Relaxed surfaces of Ba3Y2O6 (Cmce)

Miller indices refer to the conventional cell with roughly a = 22.0 Å, b = 6.2 Å, c = 12.2 Å. A slab's termination, or an adsorbate's site, needn't be the most stable one. Unless it was free, the lattice is the bulk crystal's, which may come from another functional.

A (100) slab (12 Ba, 24 O and 8 Y atoms), relaxed in r2SCAN:
44
Lattice="6.0946 0 0 0 11.9925 0 0 0 24.5796" pbc="T T F"
Ba 1.573 1.291 7.935
Ba 4.621 4.706 7.935
Ba 1.474 7.287 7.935
Ba 4.521 10.702 7.935
O 4.15 1.19 7.976
O 1.103 4.806 7.976
O 4.992 7.186 7.976
O 1.944 10.802 7.976
O 0 0 10.048
O 3.047 5.996 10.048
Y 4.558 1.662 10.085
O 2.448 2.415 10.083
O 5.495 3.581 10.083
Y 1.51 4.334 10.085
Y 4.584 7.658 10.085
O 0.599 8.411 10.083
O 3.647 9.578 10.083
Y 1.537 10.331 10.085
O 4.237 1.235 12.29
Ba 1.432 1.339 12.29
Ba 4.479 4.657 12.29
O 1.189 4.761 12.29
O 4.905 7.231 12.29
Ba 1.615 7.335 12.29
Ba 4.663 10.654 12.29
O 1.858 10.758 12.29
O 0 0 14.532
Y 4.558 1.662 14.495
O 2.448 2.415 14.496
O 5.495 3.581 14.496
Y 1.51 4.334 14.495
O 3.047 5.996 14.532
Y 4.584 7.658 14.495
O 0.599 8.411 14.496
O 3.647 9.578 14.496
Y 1.537 10.331 14.495
O 4.15 1.19 16.603
Ba 1.573 1.291 16.644
Ba 4.621 4.706 16.644
O 1.103 4.806 16.603
O 4.992 7.186 16.603
Ba 1.474 7.287 16.644
Ba 4.521 10.702 16.644
O 1.944 10.802 16.603

A (312) slab (36 Ba, 72 O and 24 Y atoms), relaxed in r2SCAN with the first 54 atoms held:
132
Lattice="14.5652 0 0 -6.9145 15.2927 0 0 0 28.964" pbc="T T F"
Ba 3.363 5.8 12.175
Ba 7.106 13.383 12.255
O 8.813 5.85 12.397
O 10.314 8.87 12.412
Ba 12.02 1.337 12.554
Ba 1.199 8.921 12.634
Ba -0.632 5.369 12.719
O 9.666 2.56 12.83
Ba 3.111 12.953 12.799
O -2.339 13.18 12.797
O 4.392 3.558 13.188
O 5.896 6.766 13.156
O 7.548 9.9 13.216
Y 10.326 4.491 13.389
Y -0.433 12.123 13.407
O 0.578 14.129 13.514
O 14.233 0.39 13.623
Y 8.413 0.888 13.563
Y -2.346 8.519 13.581
O 1.58 4.547 13.887
O 3.061 7.704 14.042
Ba 4.843 0.109 14.133
O -1.743 10.479 14.105
O 3.413 15.207 14.223
Ba 6.755 4.115 14.278
Ba 8.546 7.662 14.252
O 4.974 11.862 14.307
O 2.479 1.297 14.425
Ba -4.106 11.667 14.396
O 12.24 4.072 14.488
O -0.844 7.229 14.643
Y 3.082 3.257 14.948
O 1.069 11.386 14.907
Y 6.888 10.889 14.967
O 7.809 12.94 15.016
Y 4.976 7.286 15.141
Y -5.745 14.946 15.122
O 7.754 1.876 15.314
O -3.656 8.219 15.341
O 9.405 5.01 15.374
O 5.635 9.216 15.7
O -3.84 13.889 15.732
Ba 5.275 14.116 15.731
Ba 1.368 6.407 15.81
Ba -0.463 2.856 15.896
Ba 3.281 10.439 15.976
O 4.987 2.906 16.118
O 6.489 5.926 16.133
Ba 1.281 13.686 16.275
Ba 10.108 2.425 16.44
Ba -2.627 5.976 16.354
Ba -0.714 10.009 16.52
O 8.401 10.236 16.518
O -1.074 14.908 16.55
Ba 7.965 9.038 8.382
O 5.209 14.327 8.388
O 3.427 10.08 8.654
Ba 3.173 7.745 8.857
Ba 5.077 11.905 8.939
Ba 13.847 0.487 9.096
O -1.645 5.813 9.15
O 0.233 9.408 9.312
O 8.106 7.054 9.647
O 9.975 9.61 9.567
O 11.298 1.918 9.669
O 2.491 13.02 9.748
O -2.382 13.084 9.742
Y -0.371 7.413 9.843
Y 3.593 14.958 9.759
Y 12.455 3.821 9.889
Y 1.807 10.949 9.883
Ba -2.119 10.688 10.083
O 6.974 10.503 10.214
O 4.905 7.144 10.425
Ba 8.831 2.871 10.495
Ba 10.499 7.059 10.541
O 6.397 4.052 10.666
Ba -0.117 14.143 10.706
O -5.912 14.827 10.738
O 1.443 6.841 10.813
O -0.534 2.84 10.854
O 8.797 0.472 10.974
Y 6.816 6.14 11.075
Y -3.767 13.858 11.112
O 3.896 0.697 11.427
Y 8.893 10.266 11.404
O 4.91 14.372 11.373
Y 5.155 2.483 11.512
O 0.196 11.582 11.473
O 11.549 4.679 11.597
O 2.939 10.369 11.641
O -1.362 7.867 11.69
Ba 5.25 9.305 11.896
Ba 1.43 1.683 11.968
O -5.027 12.205 12.018
O 6.585 1.697 12.708
Y 6.493 1.739 16.93
O 2.181 3.844 17.013
O 0.439 0.261 17.063
O 3.868 7.062 17.137
Y 10.271 9.086 17.166
Y 8.479 5.389 17.281
O -3.446 11.236 17.347
O 6.152 11.593 17.346
Y -2.415 13.287 17.315
Ba 8.622 12.557 17.606
O 3.277 12.785 17.552
O 12.336 1.812 17.759
Ba 4.962 4.812 17.833
O 8.837 7.472 17.789
O 1.266 8.869 17.913
Ba 6.663 8.981 17.887
O 7.267 3.52 17.96
O 10.397 4.403 18.039
O -0.699 4.925 18.025
Ba 2.734 0.97 18.087
O -0.566 12.118 18.066
O -2.455 8.654 18.421
Y 13.775 0.594 18.771
Y 1.161 4.3 18.827
Y 2.976 8.021 18.777
Y 4.874 12.173 18.792
O -3.623 14.079 18.85
O 3.983 10.009 19.155
O 6.143 13.944 19.238
O 0.607 2.232 19.413
Ba 12.088 3.727 19.413
Ba 1.375 11.212 19.436
O 1.983 6.191 19.55
Ba -0.499 7.689 19.601
Ba -2.393 10.918 19.734
O -0.33 9.917 20.518

A (312) slab (60 Ba, 120 O and 40 Y atoms), relaxed in r2SCAN with the first 54 atoms held:
220
Lattice="14.5652 0 0 -6.9145 15.2927 0 0 0 36.4054" pbc="T T F"
Ba -0.463 2.856 15.896
Ba 3.281 10.439 15.976
O 4.987 2.906 16.118
O 6.489 5.926 16.133
Ba 1.281 13.686 16.275
Ba 10.108 2.425 16.44
Ba -2.627 5.976 16.354
Ba -0.714 10.009 16.52
O 8.401 10.236 16.518
O -1.074 14.908 16.55
O 0.567 0.614 16.909
O 2.071 3.822 16.876
O 3.722 6.956 16.937
Y 6.5 1.547 17.11
Y 10.307 9.179 17.128
O -3.247 11.185 17.234
Y 8.394 5.575 17.302
O 3.493 12.739 17.343
Y -2.327 13.236 17.284
O 12.32 1.603 17.608
O -0.764 4.76 17.763
O 8.997 7.535 17.825
O -0.412 12.263 17.944
Ba 8.668 12.458 17.854
Ba 2.93 1.171 17.998
Ba 4.721 4.718 17.973
O 1.149 8.918 18.027
Ba 6.633 8.723 18.117
O 6.305 13.646 18.146
O 8.415 1.128 18.208
O 9.896 4.285 18.363
O -2.756 8.442 18.628
Y 13.822 0.313 18.669
Y 3.063 7.945 18.687
O 3.984 9.996 18.737
Y 4.994 12.002 18.843
Y 1.15 4.342 18.861
O -2.986 14.225 19.034
O 5.58 2.066 19.095
O 7.084 5.275 19.062
O 1.81 6.272 19.421
Ba 12.108 3.463 19.531
O 6.9 10.945 19.453
Ba 1.45 11.172 19.452
Ba 3.363 15.204 19.617
Ba -0.544 7.495 19.697
O -5.752 15.255 19.838
O 2.663 2.982 19.854
Ba -2.545 10.742 19.995
Ba 8.113 3.032 20.075
Ba 10.026 7.065 20.24
O 4.576 7.292 20.239
Ba -0.632 14.774 20.161
O -4.899 11.964 20.271
Ba 8.1 9.028 8.327
O 5.338 14.317 8.44
Ba 3.128 7.697 8.847
O 3.529 10.043 8.829
Ba 5.189 11.896 8.823
Ba 13.963 0.488 9.217
O -1.64 5.825 9.229
O 0.273 9.453 9.301
O 10.119 9.542 9.558
O 11.296 1.889 9.67
O 8.108 7.168 9.754
O 2.528 13.041 9.775
O -2.211 13.186 9.826
Y 3.737 14.952 9.829
Y 12.45 3.781 9.868
Y -0.361 7.461 9.89
Ba -2.032 10.75 10.018
Y 1.859 10.944 9.95
O 7.094 10.529 10.083
O 4.864 7.115 10.393
O 6.431 4.035 10.511
Ba 10.548 7.005 10.524
Ba 0.032 14.199 10.72
Ba 8.851 2.908 10.787
O 1.457 6.887 10.808
O -5.803 14.837 10.84
O -0.563 2.81 10.903
Y 6.782 6.108 11.048
Y -3.671 13.918 11.159
Y 8.966 10.203 11.348
O 9.152 0.368 11.357
Y 5.158 2.543 11.442
O 5.071 14.346 11.412
O 3.91 0.756 11.459
O 11.422 4.55 11.529
O 0.199 11.667 11.477
O -1.412 7.929 11.679
Ba 5.263 9.334 11.712
O 2.931 10.418 11.764
O -4.855 12.117 11.87
Ba 1.442 1.736 12.127
Ba 3.357 5.934 12.242
Ba 7.279 13.325 12.239
O 8.641 5.582 12.385
O 6.743 1.701 12.454
O 10.22 8.699 12.513
Ba 11.998 1.402 12.608
Ba -0.641 5.277 12.705
Ba 3.126 12.904 12.73
Ba 1.138 9.029 12.847
O -2.402 13.313 13.011
O 4.333 3.626 13.086
O 5.932 6.854 13.132
O 7.535 10.033 13.116
O 9.675 2.657 13.253
Y -0.513 12.157 13.418
Y 8.52 0.771 13.536
Y 10.342 4.588 13.458
Y -2.402 8.522 13.586
O 0.533 14.081 13.634
O 14.158 0.455 13.796
O 1.463 4.492 13.985
Ba 4.951 0.246 14.092
Ba 8.462 7.651 14.099
O -1.766 10.468 14.111
Ba 6.857 4.026 14.212
O 2.985 7.676 14.161
Ba -4.108 11.745 14.339
O 2.501 1.312 14.549
O 12.307 4.186 14.531
O 4.937 11.872 14.477
O 3.344 15.189 14.603
O -0.839 7.298 14.685
Y 3.099 3.287 14.918
Y 6.867 10.884 14.925
O 0.988 11.297 14.958
O 7.867 12.904 14.992
Y 5.002 7.298 15.099
Y -5.738 14.947 15.137
O 7.766 1.859 15.403
O -3.664 8.203 15.389
O 9.46 5.092 15.458
Ba 5.323 14.144 15.641
Ba 1.338 6.391 15.778
O 5.663 9.199 15.8
O -3.971 13.877 16.008
O 12.753 0.707 20.652
O -0.088 4.062 20.691
Y -4.24 13.923 20.745
Y 6.455 6.212 20.825
O 4.395 12.9 20.756
Y 4.553 2.597 20.967
Y 8.388 10.265 20.979
O 7.388 8.27 21.165
O -0.41 9.936 21.321
O 5.172 4.554 21.522
Ba 4.838 9.483 21.548
Ba 6.898 13.62 21.526
O 9.862 1.614 21.644
O 1.348 13.768 21.561
Ba 0.879 1.868 21.701
Ba 2.777 5.665 21.779
O 11.828 6.039 21.772
O 10.32 9.347 21.81
O -2.39 13.288 22.044
O 6.075 1.31 22.121
O 2.376 10.776 22.15
O 8.001 5.495 22.381
Y -0.827 5.029 22.487
O 0.2 7.022 22.454
Y 1.195 8.957 22.508
Y 3.073 12.711 22.468
Y 11.842 1.256 22.572
O -5.282 14.327 22.735
O 3.267 2.278 22.798
O 12.561 3.169 22.833
O 7.75 11.22 22.792
O 3.149 7.989 23.047
Ba -0.335 12.094 23.05
Ba -2.407 8.147 23.239
Ba 8.239 0.617 23.317
Ba 10.278 4.555 23.372
Ba -4.206 11.856 23.482
Ba 8.032 7.721 23.72
O 6.415 15.235 23.658
Ba 4.284 0.104 23.824
O 0.798 4.168 23.848
Ba 6.09 4.006 23.878
O 4.679 12.123 23.963
O 5.779 9.178 24.435
O 0.545 9.468 24.476
Y 6.503 11.236 24.495
O 2.14 13.449 24.465
Y 2.597 3.125 24.624
O 10.951 1.357 24.702
O 3.426 5.29 24.716
O -1.586 5.474 24.684
Y -6.121 14.67 24.728
Y 4.451 7.372 24.752
O 10.212 6.84 24.906
Ba 0.974 6.635 25.113
O -2.178 11.06 25.069
O 1.163 1.487 25.207
Ba -1.043 2.862 25.184
O 8.149 2.945 25.315
O -4.17 13.724 25.338
O 6.281 6.164 25.402
Ba 2.84 10.379 25.372
Ba 4.842 14.236 25.43
O 7.13 13.022 25.573
O -0.81 14.482 25.696
O 4.456 2.718 25.836
Y -0.713 9.922 26.109
Y -2.788 6.196 26.178
O 3.1 8.033 26.201
Y 9.856 2.17 26.279
Y 1.086 13.719 26.272
O -1.402 7.901 26.497
O 10.824 4.164 26.668
O 0.599 11.607 26.749
Ba -2.537 12.949 26.747
Ba 8.225 5.305 26.803
O 8.926 0.293 26.998
Ba 6.395 1.74 27.058
Ba 4.491 4.975 27.139
O 6.549 4.037 27.936
